Relaxed surfaces of SrMg6In4 (P-6m2)

Miller indices refer to the conventional cell with roughly a = 8.3 Å, c = 4.6 Å. A slab's termination, or an adsorbate's site, needn't be the most stable one. Unless it was free, the lattice is the bulk crystal's, which may come from another functional.

A (20-21) slab (16 In, 24 Mg and 4 Sr atoms), relaxed in PBEsol with the first 22 atoms held:
44
Lattice="8.3074 0 0 4.1537 11.6637 0 0 0 25.6868" pbc="T T F"
In 4.154 2.134 10.531
Mg 8.307 10.86 10.559
Mg 4.154 7.518 11.103
Mg 2.566 4.506 11.226
Mg 5.742 4.506 11.226
Sr 8.307 7.226 11.475
Mg 1.667 1.248 11.661
Mg 6.64 1.248 11.661
In 5.816 9.92 11.759
In 10.799 9.92 11.759
In 8.307 3.645 12.324
Mg 4.154 2.809 13.39
In 4.154 5.747 13.363
Mg 4.154 11.131 13.934
Mg 5.742 8.119 14.057
Mg 10.873 8.119 14.057
Sr 8.307 10.839 14.307
Mg 6.64 4.861 14.493
Mg 9.975 4.861 14.493
In 1.662 1.869 14.59
In 6.645 1.869 14.59
In 8.307 7.258 15.155
In 8.307 10.245 7.527
Mg 8.307 7.404 7.766
Mg 4.154 3.856 8.23
Mg 2.583 0.86 8.336
Mg 5.724 0.86 8.336
In 2.525 6.236 8.813
In 5.783 6.236 8.813
Mg 5.868 9.224 8.814
Mg 10.747 9.224 8.814
Sr 8.307 3.571 8.947
In 4.154 11.592 9.422
In 4.154 9.443 16.301
Mg 4.154 6.533 16.452
Mg 8.307 3.018 16.847
Sr 4.154 2.918 16.861
Mg 1.519 0.169 17.028
Mg 6.788 0.169 17.028
Mg 6.749 8.682 17.274
Mg 9.866 8.682 17.274
In 6.832 5.598 17.43
In 9.783 5.598 17.43
In 8.307 11.133 17.857

A (10-10) slab (8 In, 12 Mg and 2 Sr atoms), relaxed in PBEsol with the first 8 atoms held:
22
Lattice="4.5903 0 0 0 8.3074 0 0 0 28.3075" pbc="T T F"
In 2.295 1.662 11.974
In 2.295 6.645 11.974
Mg 0 0 12.94
Sr 0 4.154 13.413
Mg 2.295 1.588 14.894
Mg 2.295 6.72 14.894
In 0 0 15.811
In 2.295 4.154 16.29
Mg 2.295 2.497 7.79
Mg 2.295 5.81 7.79
In 0 4.154 8.275
In 2.295 0 9.257
Mg 0 1.767 10.023
Mg 0 6.54 10.023
Mg 2.295 4.154 10.413
Mg 0 2.497 17.194
Mg 0 5.811 17.194
Mg 2.295 0 17.551
In 2.295 2.472 19.242
In 2.295 5.835 19.242
Mg 0 4.154 19.923
Sr 0 0 19.985

A (11-20) slab (12 In, 18 Mg and 3 Sr atoms), relaxed in PBEsol:
33
Lattice="4.5903 0 0 0 14.3889 0 0 0 27.0418" pbc="T T F"
Mg 2.295 1.34 7.782
In 2.295 12.82 7.924
Mg 0 11.07 7.996
In 0 2.609 8.977
Mg 2.295 4.322 9.214
In 2.295 9.942 9.364
Mg 0 14.066 9.436
Sr 0 7.274 9.795
Mg 2.295 1.579 10.869
Mg 0 11.069 11.122
In 2.295 12.988 11.054
Mg 0 3.739 11.737
In 2.295 5.67 11.826
Mg 2.295 8.627 11.987
Sr 0 0.057 13.521
In 2.295 2.838 13.521
Mg 0 6.583 13.521
In 0 9.49 13.521
Mg 2.295 11.406 13.521
Mg 2.295 8.627 15.055
In 2.295 5.67 15.216
Mg 0 3.739 15.305
Mg 0 11.069 15.919
In 2.295 12.988 15.988
Mg 2.295 1.579 16.173
Sr 0 7.274 17.246
Mg 0 14.066 17.606
In 2.295 9.942 17.678
Mg 2.295 4.322 17.828
In 0 2.609 18.065
Mg 0 11.07 19.046
In 2.295 12.82 19.118
Mg 2.295 1.34 19.259

A (0001) slab (12 In, 18 Mg and 3 Sr atoms), relaxed in PBEsol with the first 11 atoms held:
33
Lattice="8.3074 0 0 -4.1537 7.1944 0 0 0 26.8757" pbc="T T F"
Sr 0 0 12.29
Mg 4.154 0.473 12.29
Mg 2.487 3.361 12.29
Mg 5.821 3.361 12.29
In 0 4.796 12.29
In 2.492 1.439 14.585
In 5.816 1.439 14.585
Mg 0 2.963 14.585
In 4.154 4.317 14.585
Mg -1.588 5.713 14.585
Mg 1.588 5.713 14.585
In 0 4.796 7.43
Mg 4.154 0.511 7.633
Mg 2.519 3.342 7.633
Mg 5.788 3.342 7.633
Sr 0 0 7.963
Mg 0 3.009 9.921
Mg -1.548 5.69 9.921
Mg 1.548 5.69 9.921
In 2.49 1.438 9.96
In 5.818 1.438 9.96
In 4.154 4.319 9.96
Mg 4.154 0.478 16.866
Mg 2.491 3.358 16.866
Mg 5.817 3.358 16.866
In 0 4.796 16.931
Sr 0 0 16.988
In 2.625 1.515 19.265
In 5.683 1.515 19.265
Mg 0 2.957 19.281
In 4.154 4.164 19.265
Mg -1.593 5.716 19.281
Mg 1.593 5.716 19.281

A (30-31) slab (20 In, 30 Mg and 5 Sr atoms), relaxed in PBEsol with the first 22 atoms held:
55
Lattice="8.3074 0 0 4.1537 15.5369 0 0 0 26.0278" pbc="T T F"
Mg 1.667 2.293 11.098
Mg 6.64 2.293 11.098
In 8.307 4.771 11.313
Mg 4.154 12.425 11.532
In 5.816 14.906 11.739
In 10.799 14.906 11.739
In 4.154 7.027 11.951
Sr 8.307 12.206 11.951
Mg 2.566 9.485 12.201
Mg 5.742 9.485 12.201
Mg 4.154 4.143 12.513
Mg 6.64 6.362 13.224
Mg 9.975 6.362 13.224
In 8.307 8.839 13.438
Mg 8.307 0.956 13.657
In 1.662 3.437 13.864
In 6.645 3.437 13.864
Sr 4.154 0.737 14.077
In 4.154 11.095 14.077
Mg 5.742 13.554 14.327
Mg 10.873 13.554 14.327
Mg 4.154 8.212 14.639
In 8.307 14.395 7.512
Mg 2.509 1.152 8.104
Mg 5.799 1.152 8.104
Mg 8.307 11.627 8.262
Mg 5.9 13.601 8.979
Mg 10.715 13.601 8.979
In 8.307 0.441 9.344
Mg 4.154 8.251 9.34
In 5.782 10.696 9.518
In 10.833 10.696 9.518
In 4.154 3.003 9.668
Mg 2.567 5.413 10.02
Mg 5.74 5.413 10.02
Sr 8.307 8.154 10.108
Mg 4.154 0.039 10.422
Mg 6.654 10.472 15.261
Mg 9.961 10.472 15.261
In 8.307 12.92 15.449
Sr 4.154 4.859 15.923
Mg 8.307 4.955 15.906
In 6.682 7.471 16.074
In 9.933 7.471 16.074
In 4.154 15.353 16.262
Mg 1.521 2.261 16.596
Mg 6.786 2.261 16.596
Mg 4.154 12.626 16.977
Mg 6.761 14.763 17.325
Mg 9.854 14.763 17.325
In 4.154 1.725 17.497
Mg 8.307 9.329 17.663
Sr 4.154 9.351 17.761
In 6.815 11.83 18.028
In 9.8 11.83 18.028

A (20-21) slab (32 In, 48 Mg and 8 Sr atoms), relaxed in PBEsol with the first 34 atoms held:
88
Lattice="12.3813 0 0 -5.574 15.652 0 0 0 26.7255" pbc="T T F"
Mg 1.253 4.855 11.598
In 4.02 5.841 11.57
Mg -1.534 12.681 11.598
In 1.233 13.667 11.57
Mg 9.092 7.647 12.142
Mg 6.305 15.473 12.142
Mg 8.509 0.307 12.264
Mg 6.787 5.141 12.264
Mg 5.722 8.132 12.264
Mg 4 12.967 12.264
Sr 10.211 3.636 12.514
Sr 7.424 11.462 12.514
Mg 5.139 0.06 12.7
Mg 4.02 3.201 12.7
Mg 2.352 7.886 12.7
Mg 1.233 11.027 12.7
In 1.203 2.193 12.797
In -0.469 6.887 12.797
In -1.584 10.019 12.797
In -3.256 14.713 12.797
In 6.837 2.435 13.363
In 4.05 10.261 13.363
Mg 4.657 6.068 14.429
In 7.424 7.053 14.402
Mg 1.87 13.894 14.429
In 4.637 14.879 14.402
Mg 2.902 1.033 14.973
Mg 0.115 8.859 14.973
Mg -0.469 1.519 15.096
Mg -2.19 6.353 15.096
Mg -3.256 9.345 15.096
Mg -4.977 14.179 15.096
Sr 1.233 4.848 15.345
Sr -1.554 12.674 15.345
In 6.118 15.4 7.995
In -2.047 12.462 8.546
In 0.689 4.683 8.563
Mg 10.378 3.812 8.775
Mg 7.692 11.436 8.769
Mg 5.632 6.412 9.256
Mg 3.347 3.938 9.365
Mg 2.313 6.899 9.371
Mg 0.605 11.772 9.388
Mg 3.074 14.314 9.362
Mg -0.474 14.72 9.389
Mg 0.545 2.016 9.788
Mg -1.103 6.65 9.837
Mg -2.219 9.811 9.841
Mg -3.868 14.423 9.792
In 8.425 5.709 9.85
In 7.356 8.731 9.851
In 10.003 1.21 9.978
Sr 6.752 2.465 9.997
Sr 4.008 10.184 9.995
In 5.739 13.198 9.971
In 0.569 9.023 10.447
In 3.325 1.18 10.469
Mg 8.514 1.258 15.502
Mg 7.391 4.398 15.508
Mg 5.745 9.119 15.5
Mg 4.637 12.224 15.493
In 5.693 0.294 15.697
In 4.566 3.433 15.671
In 2.939 8.083 15.656
In 1.829 11.195 15.685
In 10.202 3.631 16.053
In 7.475 11.482 16.097
In 1.294 0.492 17.377
In -1.436 8.273 17.373
Mg 8.219 7.334 17.48
Mg 5.351 15.14 17.467
Sr 4.934 6.179 17.814
Mg 6.172 2.28 17.939
Mg 3.484 9.993 17.924
Sr 1.947 13.922 17.917
Mg 2.92 2.811 18.017
Mg 1.287 7.519 18.008
Mg 0.289 10.494 18.115
Mg -1.534 15.531 18.12
Mg -0.368 2.641 18.17
Mg -1.361 5.548 18.154
Mg -3.042 10.494 18.278
Mg -4.1 13.411 18.28
In 9.124 1.696 18.426
In 8.176 4.483 18.414
In 6.436 9.543 18.413
In 5.414 12.303 18.417
In -1.263 12.781 18.886

A (21-30) slab (16 In, 24 Mg and 4 Sr atoms), relaxed in PBEsol with the first 16 atoms held:
44
Lattice="4.5903 0 0 0 21.9794 0 0 0 27.6692" pbc="T T F"
In 0 3.14 11.805
Mg 0 11.93 11.811
Mg 0 0.32 12.348
Mg 2.295 9.789 13.138
In 2.295 18.525 13.074
Mg 2.295 2.54 13.538
In 2.295 6.908 13.617
Sr 0 15.7 13.618
Mg 0 5.02 13.976
Mg 2.295 12.79 14.178
In 2.295 21.666 14.162
In 0 10.99 14.524
Mg 0 19.779 14.531
Mg 0 8.17 15.067
In 2.295 4.395 15.794
Mg 2.295 17.639 15.858
Mg 2.295 15.913 7.755
In 2.295 13.08 8.426
In 0 17.345 8.702
Mg 0 11.358 8.77
Mg 2.295 19.062 8.753
Mg 0 14.575 9.682
In 2.295 10.482 10.3
Mg 2.295 1.783 10.6
Mg 2.295 16.678 10.771
In 2.295 20.909 10.958
Mg 0 19.011 11.166
Sr 0 7.981 11.251
Mg 2.295 4.954 11.423
In 2.295 13.799 11.456
Sr 0 1.602 15.929
Mg 2.295 10.352 16.16
In 2.295 14.76 16.329
Mg 0 12.913 16.614
Mg 2.295 20.721 16.935
Mg 0 5.696 17.112
In 2.295 7.491 17.055
In 0 19.084 17.467
Mg 0 16.147 17.667
Sr 0 9.567 18.512
In 2.295 12.132 18.533
Mg 2.295 18.125 18.928
In 2.295 15.25 19.428
Mg 0 13.497 19.661

A (31-40) slab (24 In, 36 Mg and 6 Sr atoms), relaxed in PBEsol with the first 33 atoms held:
66
Lattice="4.5903 0 0 0 29.9529 0 0 0 29.8472" pbc="T T F"
Mg 0 20.274 12.17
In 2.295 7.373 12.429
Mg 2.295 13.282 12.454
Mg 2.295 3.016 12.746
In 2.295 26.957 12.829
Mg 0 5.525 12.957
In 0 11.52 12.962
In 2.295 0.231 13.628
Sr 0 24.193 13.627
Mg 2.295 18.263 13.686
Mg 0 8.762 13.758
Mg 0 28.338 14.166
In 2.295 15.437 14.425
Mg 2.295 21.346 14.449
Mg 2.295 11.08 14.742
In 2.295 5.068 14.825
Mg 0 13.589 14.953
In 0 19.585 14.957
Sr 0 2.304 15.623
In 2.295 8.295 15.623
Mg 2.295 26.328 15.682
Mg 0 16.826 15.754
Mg 0 6.45 16.161
In 2.295 23.502 16.42
Mg 2.295 29.41 16.444
Mg 2.295 19.144 16.737
In 2.295 13.132 16.82
Mg 0 21.653 16.948
In 0 27.649 16.953
Sr 0 10.368 17.618
In 2.295 16.359 17.618
Mg 2.295 4.439 17.677
Mg 0 24.89 17.749
Mg 2.295 23.903 7.775
Mg 2.295 27.145 8.544
In 2.295 21.121 8.647
In 0 25.419 8.608
Mg 0 19.447 9.166
Mg 2.295 2.055 9.793
Mg 0 22.722 9.808
Mg 2.295 5.233 10.533
In 2.295 29.21 10.583
In 0 3.531 10.707
Mg 2.295 24.91 10.717
In 2.295 18.698 10.786
Mg 0 27.302 10.907
In 2.295 22.103 11.64
Mg 0 0.783 11.76
Mg 2.295 10.149 11.825
Sr 0 16.28 11.962
Mg 0 14.576 18.015
In 2.295 1.622 18.428
Mg 2.295 7.622 18.5
Mg 2.295 27.193 18.627
In 2.295 21.112 18.946
Mg 0 29.757 18.861
Sr 0 18.529 19.083
In 0 6.028 19.151
Mg 0 3.122 19.643
In 2.295 24.399 19.717
Mg 0 22.605 19.973
Mg 2.295 5.203 20.701
In 2.295 29.176 20.844
Sr 0 26.616 21.007
In 2.295 2.399 21.498
Mg 0 0.675 21.869

A (10-10) slab (16 In, 24 Mg and 4 Sr atoms), relaxed in PBEsol with the first 16 atoms held:
44
Lattice="4.5903 0 0 0 16.6149 0 0 0 29.7889" pbc="T T F"
In 2.295 1.662 13.456
In 2.295 6.645 13.456
In 2.295 9.97 13.456
In 2.295 14.953 13.456
Mg 0 0 14.421
Mg 0 8.307 14.421
Sr 0 4.154 14.894
Sr 0 12.461 14.894
Mg 2.295 1.588 16.376
Mg 2.295 6.72 16.376
Mg 2.295 9.895 16.376
Mg 2.295 15.027 16.376
In 0 0 17.293
In 0 8.307 17.293
In 2.295 4.154 17.772
In 2.295 12.461 17.772
Sr 0 0 8.271
Mg 2.295 2.544 9.092
Mg 2.295 14.071 9.092
Mg 2.295 5.822 9.246
Mg 2.295 10.793 9.246
In 0 4.136 9.72
In 0 12.479 9.72
In 2.295 0 10.73
In 2.295 8.307 10.699
Mg 0 1.789 11.528
Mg 0 6.54 11.495
Mg 0 10.075 11.495
Mg 0 14.826 11.528
Mg 2.295 4.137 11.85
Mg 2.295 12.477 11.85
Mg 0 2.509 18.634
Mg 0 14.106 18.634
Mg 0 5.828 18.663
Mg 0 10.786 18.663
Mg 2.295 0 19.01
Mg 2.295 8.307 19.257
In 2.295 5.656 20.583
In 2.295 10.959 20.583
In 2.295 2.432 20.697
In 2.295 14.183 20.697
Mg 0 4.054 21.373
Mg 0 12.561 21.373
Sr 0 0 21.476

A (21-31) slab (20 In, 30 Mg and 5 Sr atoms), relaxed in PBEsol with the first 18 atoms held:
55
Lattice="9.4913 0 0 0.8044 12.3551 0 0 0 26.4097" pbc="T T F"
Mg 5.55 9.891 11.14
In 1.914 12.313 11.209
Mg 8.836 10.778 11.286
Mg 5.576 3.028 11.691
In 7.731 8.024 11.678
Sr 4.44 6.533 12.379
Mg 3.679 0.378 12.687
Mg 1.084 5.046 13.136
In 3.369 9.983 13.081
In 8.076 3.503 13.159
Mg 0.804 8.441 13.164
Mg 6.966 0.802 13.48
In 3.33 3.224 13.548
Mg 0.761 1.689 13.626
Mg 7.796 6.294 14.031
In 9.951 11.29 14.017
Sr 6.66 9.799 14.719
Mg 5.899 3.645 15.026
Mg 9.303 6.024 8.155
In 4.308 9.443 8.213
Sr 10.103 12.204 8.164
In 8.274 3.358 8.278
Mg 5.763 1.857 8.397
Mg 6.851 10.769 8.38
Mg 3.337 6.785 8.735
In 9.137 8.86 8.87
Mg 6.427 7.49 8.963
In 5.403 4.67 9.187
Mg 4.163 12.163 9.254
Sr 2.125 3.3 10.178
Mg 2.284 9.468 10.303
In 1.156 6.683 10.73
In 5.866 0.222 10.761
Mg 8.336 1.835 10.808
Mg 7.931 5.162 10.811
In 4.774 0.838 15.485
Mg 3.32 8.403 15.509
In 0.832 6.809 15.573
Mg 3.016 11.665 15.569
In 5.553 6.548 15.781
Mg 9.219 4.14 15.924
Mg 3.036 4.978 15.941
In 1.942 2.258 16.308
Mg 10.092 9.607 16.437
Sr 8.12 0.794 16.814
Mg 8.071 7.119 17.382
In 6.978 4.298 17.793
Mg 4.526 2.557 17.914
In 7.877 9.969 18.146
In 2.993 10.117 18.112
Mg 5.614 11.669 18.074
Mg 2.194 7.306 18.189
Mg 5.353 8.429 18.185
Mg 2.202 0.586 18.602
In 4.505 5.529 18.578

A (11-21) slab (16 In, 24 Mg and 4 Sr atoms), relaxed in PBEsol with the first 19 atoms held:
44
Lattice="9.4913 0 0 -1.4156 9.3851 0 0 0 26.8461" pbc="T T F"
Mg 7.796 4.517 11.084
In 3.369 8.327 11.084
Mg 5.899 1.703 11.387
Mg 9.186 1.916 12.261
In 0.46 9.359 12.316
Mg 2.981 2.739 12.624
In 0.804 4.612 12.624
Sr 6.66 7.74 12.624
In 5.55 4.244 12.931
Mg 3.304 6.111 12.986
Mg 4.44 0.007 13.86
In 7.005 1.521 14.164
Mg 0.525 7.097 14.164
Mg 8.119 4.283 14.467
Mg 1.914 4.496 15.341
In 4.095 2.554 15.396
Sr 0.804 0.935 15.704
Mg 5.201 5.319 15.704
In 3.024 7.192 15.704
Mg 7.878 4.321 7.867
In 0.767 6.163 7.944
Mg 5.576 1.93 8.099
Mg 2.434 8.526 8.26
Mg 5.501 8.735 9.031
In 7.55 6.779 9.269
In 8.13 1.948 9.43
Mg -0.603 9.372 9.435
Mg 1.029 3.631 9.681
Sr 4.334 5.165 9.711
In 3.24 1.667 9.808
Mg 0.735 6.835 10.83
In 7.769 6.856 16.001
Mg 5.52 8.774 16.162
Mg 6.671 2.549 16.97
Mg 4.148 0.274 17.278
In -0.225 4.239 17.38
Mg 0.843 7.029 17.715
In 6.601 5.182 18.444
Sr 3.204 3.489 18.5
Mg 4.265 7.099 18.476
Mg 7.43 8.124 18.737
In 1.862 0.285 19.046
In 6.441 0.478 19.073
Mg 8.944 1.899 19.125

A (30-31) slab (20 In, 30 Mg and 5 Sr atoms), relaxed in PBEsol with the first 22 atoms held:
55
Lattice="8.3074 0 0 4.1537 15.5369 0 0 0 25.8155" pbc="T T F"
Mg 1.667 2.293 11.098
Mg 6.64 2.293 11.098
In 8.307 4.771 11.313
Mg 4.154 12.425 11.532
In 5.816 14.906 11.739
In 10.799 14.906 11.739
In 4.154 7.027 11.951
Sr 8.307 12.206 11.951
Mg 2.566 9.485 12.201
Mg 5.742 9.485 12.201
Mg 4.154 4.143 12.513
Mg 6.64 6.362 13.224
Mg 9.975 6.362 13.224
In 8.307 8.839 13.438
Mg 8.307 0.956 13.657
In 1.662 3.437 13.864
In 6.645 3.437 13.864
Sr 4.154 0.737 14.077
In 4.154 11.095 14.077
Mg 5.742 13.554 14.327
Mg 10.873 13.554 14.327
Mg 4.154 8.212 14.639
In 8.307 14.304 7.523
Mg 2.55 1.084 8.002
Mg 5.757 1.084 8.002
Sr 8.307 3.701 8.245
Mg 8.307 11.554 8.247
Mg 5.893 13.593 8.99
Mg 10.721 13.593 8.99
In 8.307 0.469 9.248
Mg 4.154 8.263 9.333
In 4.154 3.076 9.495
In 5.776 10.698 9.519
In 10.839 10.698 9.519
Mg 2.578 5.495 10
Mg 5.729 5.495 10
Sr 8.307 8.153 10.085
Mg 4.154 0.066 10.399
Mg 6.627 10.476 15.297
Mg 9.988 10.476 15.297
In 8.307 12.928 15.38
Sr 4.154 4.862 15.922
Mg 8.307 4.935 15.884
In 6.742 7.51 15.985
In 9.873 7.51 15.985
In 4.154 15.258 16.259
Mg 1.512 2.216 16.567
Mg 6.795 2.216 16.567
Mg 4.154 12.334 16.926
Mg 6.783 14.774 17.281
Mg 9.832 14.774 17.281
In 4.154 1.759 17.487
Mg 8.307 9.354 17.645
In 6.852 11.892 18.008
In 9.763 11.892 18.008

A (21-31) slab (20 In, 30 Mg and 5 Sr atoms), relaxed in PBEsol with the first 21 atoms held:
55
Lattice="9.4913 0 0 0.8044 12.3551 0 0 0 26.7901" pbc="T T F"
Mg 7.796 6.294 11.383
In 9.951 11.29 11.37
Sr 6.66 9.799 12.071
Mg 5.899 3.645 12.379
In 4.785 0.894 12.773
Mg 3.304 8.312 12.829
In 0.804 6.769 12.851
Mg 3.024 11.708 12.857
Mg 9.186 4.069 13.172
In 5.55 6.49 13.241
Mg 2.981 4.956 13.318
In 1.875 2.201 13.71
Mg 10.016 9.561 13.723
Sr 8.076 0.71 14.411
Mg 8.119 6.911 14.719
In 7.005 4.161 15.113
Mg 4.44 2.619 15.196
In 3.024 10.036 15.191
Mg 5.524 11.578 15.168
Mg 1.914 7.335 15.512
In 7.77 9.757 15.58
Mg 2.211 9.249 7.835
In 5.875 0.311 7.9
In 0.733 6.831 8.004
Mg 8.428 1.625 8.22
Mg 7.782 5.218 8.257
Mg 5.545 10.08 8.389
Mg 8.728 10.683 8.626
In 1.936 12.042 8.644
Mg 5.583 3.004 8.926
In 7.521 8.014 8.998
Mg 3.765 0.388 9.941
Sr 4.354 6.542 9.887
Mg 1.056 4.991 10.321
In 3.422 9.947 10.448
In 8.073 3.443 10.501
Mg 0.692 8.468 10.535
Mg 6.914 0.756 10.79
Mg 0.82 1.648 10.928
In 3.354 3.186 10.9
Mg 5.237 8.234 15.595
In 4.171 5.502 15.974
Mg 2.009 0.506 16.101
Sr 0.848 4.044 16.542
Mg 0.886 10.319 17.185
Mg 6.748 5.792 17.647
In 9.244 7.522 17.589
In 4.454 1.043 17.699
Mg 7.003 2.58 17.693
In 9.262 0.835 17.817
Mg 4.324 10.679 17.902
Mg 7.561 11.637 17.919
In 6.605 8.731 18.29
Mg 4.323 3.852 18.369
Sr 3.294 7.386 18.601

A (10-12) slab (20 In, 30 Mg and 5 Sr atoms), relaxed in PBEsol with the first 22 atoms held:
55
Lattice="8.3074 0 0 0 15.1033 0 0 0 27.351" pbc="T T F"
In 2.492 3.463 11.78
In 5.816 3.463 11.78
Mg 0 10.095 12.073
Sr 4.154 9.644 12.217
Mg 2.566 0.681 12.667
Mg 5.742 0.681 12.667
In 0 7.36 12.946
In 0 14.455 13.091
Mg 2.487 5.992 13.382
Mg 5.821 5.992 13.382
Mg 4.154 13.165 13.503
In 1.662 11.712 13.966
In 6.645 11.712 13.966
Mg 4.154 3.241 14.26
Sr 0 2.79 14.403
Mg 1.588 8.931 14.854
Mg 6.72 8.931 14.854
In 4.154 0.505 15.132
In 4.154 7.601 15.278
Mg 1.667 14.241 15.569
Mg 6.64 14.241 15.569
Mg 0 6.31 15.69
Mg 0 8.554 7.917
Sr 4.154 8.171 8.266
In 0 5.751 8.357
Mg 2.538 4.551 8.947
Mg 5.769 4.551 8.947
Mg 4.154 11.845 9.251
In 1.678 10.303 9.514
In 6.63 10.303 9.514
Mg 4.154 1.973 9.798
Sr 0 1.552 10.298
Mg 1.564 7.47 10.477
Mg 6.744 7.47 10.477
In 4.154 14.357 10.569
In 4.154 6.124 10.936
Mg 1.716 12.81 11.163
Mg 6.592 12.81 11.163
Mg 0 4.94 11.285
In 2.6 4.863 16.225
In 5.707 4.863 16.225
Mg 0 11.506 16.412
Sr 4.154 11.334 16.466
Mg 2.551 2.061 17.069
Mg 5.756 2.061 17.069
In 0 8.713 17.415
In 0 0.721 17.558
Mg 2.502 7.32 17.796
Mg 5.806 7.32 17.796
Mg 4.154 14.618 17.995
In 1.512 13.359 18.42
In 6.796 13.359 18.42
Mg 1.622 10.464 18.992
Mg 6.686 10.464 18.992
In 4.154 9.176 19.195

A (11-22) slab (24 In, 36 Mg and 6 Sr atoms), relaxed in PBEsol:
66
Lattice="9.4913 0 0 0 14.3889 0 0 0 27.9263" pbc="T T F"
Mg 4.492 11.007 7.878
Mg 9.141 8.531 8.355
In 9.082 5.567 8.779
Mg 2.162 6.907 8.817
In 2.124 9.898 8.791
Mg 6.459 4.409 9.054
In 6.826 9.995 9.11
Sr 2.509 14.046 9.195
Mg 6.126 1.267 9.484
Mg 1.633 3.838 9.63
In 5.817 12.837 9.66
Mg 4.497 8.536 10.162
Mg 9.35 11.08 10.23
In 8.48 2.667 10.41
In 4.194 5.504 10.415
In 3.85 2.433 10.624
Mg 8.295 13.979 10.843
Mg 3.55 11.4 11.035
Sr 7.636 7.354 11.35
In 1.506 6.111 11.74
Mg 1.789 8.96 11.694
Mg 6.542 10.988 11.896
Mg 1.317 1.556 11.976
Mg 6.095 3.76 12.041
In 1.273 12.919 12.122
Mg 9.156 4.281 12.873
Sr 4.568 14.387 12.981
Mg 4.271 6.776 13.067
In 9.074 10.109 13.119
In 4.333 9.596 13.15
Mg 7.935 1.497 13.382
Mg 3.067 3.88 13.366
In 7.87 12.924 13.69
In 6.866 5.73 14.237
Mg 6.801 8.691 14.544
Mg 2.177 11.075 14.561
In 0.911 2.402 14.776
In 5.662 2.914 14.807
Sr 0.677 7.192 14.946
Mg 0.973 13.971 14.859
Mg 5.58 11.475 15.054
In 3.971 5.724 15.805
Mg 8.64 10.954 15.885
Mg 8.193 3.793 16.03
Mg 3.927 8.75 15.95
Mg 3.456 1.765 16.232
In 3.738 13.306 16.186
Sr 7.1 0.159 16.577
Mg 1.694 4.206 16.891
Mg 6.441 6.784 17.083
In 1.394 9.627 17.302
In 6.256 9.861 17.516
In 1.051 12.698 17.511
Mg 5.385 3.886 17.696
Mg 0.747 1.341 17.764
In 8.919 5.643 18.266
Mg 3.611 11.033 18.296
Mg 8.609 8.461 18.442
Sr 2.735 6.852 18.732
In 7.909 2.801 18.816
Mg 8.276 11.603 18.872
In 3.121 2.704 19.135
In 5.654 12.762 19.147
Mg 3.082 14.101 19.109
Mg 5.595 1.337 19.571
Mg 0.753 3.813 20.048

A (11-22) slab (36 In, 54 Mg and 9 Sr atoms), relaxed in PBEsol:
99
Lattice="9.4913 0 0 0 14.3889 0 0 0 33.9529" pbc="T T F"
Mg 4.459 11.056 7.796
Mg 9.113 8.551 8.255
In 9.05 5.576 8.642
In 2.122 9.878 8.663
Mg 2.094 6.895 8.847
In 6.836 10.066 9.03
Mg 6.488 4.422 9.103
Sr 2.437 14.134 9.216
Mg 6.01 1.297 9.577
In 5.714 12.884 9.594
Mg 1.511 3.838 9.725
Mg 4.519 8.519 9.988
Mg 9.388 11.111 10.115
In 4.154 5.465 10.369
In 8.399 2.606 10.483
In 3.738 2.44 10.761
Mg 3.48 11.4 10.945
Mg 8.157 13.967 10.925
Sr 7.641 7.326 11.261
Mg 1.802 8.917 11.552
In 1.478 6.107 11.77
Mg 6.572 11.08 11.808
Mg 1.213 1.536 12.072
Mg 6.026 3.725 12.121
In 1.182 12.955 12.089
Mg 9.149 4.245 12.889
In 4.437 9.509 12.917
Mg 4.295 6.713 13.006
In 9.109 10.165 13.005
Sr 4.456 14.338 13.044
Mg 2.982 3.894 13.434
Mg 7.85 1.508 13.59
In 7.725 12.982 13.769
Mg 2.261 11.018 14.128
In 6.916 5.696 14.206
Mg 6.913 8.671 14.285
In 0.877 2.434 14.871
In 5.544 2.857 14.943
Mg 0.803 13.934 14.931
Sr 0.763 7.226 14.982
Mg 5.526 11.418 14.951
In 4.061 5.688 15.742
Mg 4.139 8.65 15.728
Mg 8.836 11.062 15.808
Mg 3.312 1.498 16.244
Mg 8.139 3.788 16.162
In 3.339 12.953 16.177
Sr 6.66 0.02 16.976
Mg 1.914 4.219 16.976
Mg 6.66 6.693 16.976
In 6.66 9.6 16.976
In 1.914 10.082 16.976
Mg 0.517 1.498 17.709
Mg 5.181 3.788 17.791
In 0.49 12.953 17.776
Mg 4.484 11.062 18.145
In 9.259 5.688 18.211
Mg 9.181 8.65 18.225
In 7.776 2.857 19.01
Sr 3.065 7.226 18.971
Mg 7.794 11.418 19.001
Mg 3.026 13.934 19.022
In 2.952 2.434 19.082
In 6.404 5.696 19.747
Mg 6.407 8.671 19.668
Mg 1.568 11.018 19.825
In 5.595 12.982 20.183
Mg 5.47 1.508 20.363
Mg 0.847 3.894 20.519
Mg 9.025 6.713 20.947
In 4.211 10.165 20.948
Sr 8.864 14.338 20.908
In 8.883 9.509 21.036
Mg 4.171 4.245 21.064
Mg 7.294 3.725 21.832
Mg 2.616 1.536 21.881
In 2.647 12.955 21.863
Mg 6.748 11.08 22.145
In 2.351 6.107 22.183
Mg 2.027 8.917 22.401
Sr 5.679 7.326 22.692
Mg 0.349 11.4 23.008
Mg 5.163 13.967 23.028
In 0.091 2.44 23.192
In 4.921 2.606 23.469
In 9.166 5.465 23.584
Mg 3.932 11.111 23.838
Mg 8.801 8.519 23.964
Mg 2.318 3.838 24.228
Mg 7.31 1.297 24.376
In 7.606 12.884 24.359
Sr 1.392 14.134 24.737
Mg 6.832 4.422 24.85
In 6.484 10.066 24.923
Mg 1.735 6.895 25.106
In 4.27 5.576 25.311
In 1.707 9.878 25.29
Mg 4.207 8.551 25.698
Mg 8.861 11.056 26.157
